Relaxed structures: P42/mnm TiO2(101) on C2/c ZnSiO3(100)

2 cells of TiO2(101) on 1 of ZnSiO3(100), with [10-1] along [001]; the film is strained by −0.7% and −3.2% in the plane and +1.8% along its normal. The learned potential PET-MAD placed the film on the substrate, for up to three pairs of terminations. DFT then relaxed up to 6 Å on each side of the interface, with the rest of the substrate held and the rest of the film rigid, and the same atoms of each slab alone.

The strained slab of P42/mnm TiO2(101) alone (64 O and 32 Ti atoms), relaxed in r2SCAN+rVV10:
96
Lattice="5.2836 0 0 0 9.1084 0 0 0 33.6" pbc="T T F"
O 4.32 4.313 7.25
O 4.32 8.867 7.25
O 1.679 0.247 7.251
O 1.679 4.801 7.251
Ti 3.152 0.937 8.06
Ti 0.509 3.623 8.059
Ti 3.152 5.491 8.06
Ti 0.509 8.178 8.059
O 4.772 2.001 8.712
O 2.129 2.559 8.712
O 4.772 6.555 8.712
O 2.129 7.113 8.712
O 3.246 0.266 9.768
O 0.605 4.294 9.768
O 3.246 4.82 9.768
O 0.605 8.848 9.768
Ti 4.828 1.227 10.454
Ti 2.185 3.332 10.451
Ti 4.828 5.781 10.454
Ti 2.185 7.886 10.451
O 1.062 2.014 11.254
O 3.703 2.546 11.253
O 1.062 6.568 11.254
O 3.703 7.1 11.253
O 4.814 0.279 12.227
O 2.173 4.283 12.226
O 4.814 4.833 12.227
O 2.173 8.837 12.226
Ti 1.069 1.141 13.007
Ti 3.709 3.418 13.003
Ti 1.069 5.695 13.007
Ti 3.709 7.972 13.003
O 2.6 2.019 13.783
O 5.239 2.542 13.782
O 2.6 6.574 13.783
O 5.239 7.096 13.782
O 1.09 0.262 14.759
O 3.733 4.296 14.761
O 1.09 4.816 14.759
O 3.733 8.85 14.761
Ti 2.62 1.141 15.536
Ti 5.26 3.418 15.533
Ti 2.62 5.695 15.536
Ti 5.26 7.972 15.533
O 4.152 2.019 16.313
O 1.507 2.542 16.311
O 4.152 6.574 16.313
O 1.507 7.096 16.311
O 2.642 0.262 17.289
O 0.001 4.296 17.291
O 2.642 4.816 17.289
O 0.001 8.85 17.291
Ti 4.171 1.141 18.066
Ti 1.527 3.418 18.062
Ti 4.171 5.695 18.066
Ti 1.527 7.972 18.062
O 0.419 2.019 18.842
O 3.058 2.542 18.841
O 0.419 6.574 18.842
O 3.058 7.096 18.841
O 4.193 0.262 19.818
O 1.552 4.296 19.82
O 4.193 4.816 19.818
O 1.552 8.85 19.82
Ti 0.439 1.141 20.595
Ti 3.079 3.418 20.592
Ti 0.439 5.695 20.595
Ti 3.079 7.972 20.592
O 1.97 2.003 21.368
O 4.612 2.556 21.373
O 1.97 6.557 21.368
O 4.612 7.11 21.373
O 0.438 0.266 22.348
O 3.079 4.29 22.348
O 0.438 4.82 22.348
O 3.079 8.844 22.348
Ti 4.599 3.51 23.146
Ti 4.599 8.065 23.146
Ti 1.957 1.043 23.153
Ti 1.957 5.597 23.153
O 3.529 2.024 23.829
O 0.888 2.533 23.829
O 3.529 6.578 23.829
O 0.888 7.087 23.829
O 2.016 0.275 24.892
O 4.659 4.28 24.894
O 2.016 4.829 24.892
O 4.659 8.835 24.894
Ti 3.634 1.35 25.527
Ti 0.989 3.203 25.527
Ti 3.634 5.905 25.527
Ti 0.989 7.757 25.527
O 5.092 2.035 26.356
O 2.45 2.52 26.351
O 5.092 6.59 26.356
O 2.45 7.075 26.351
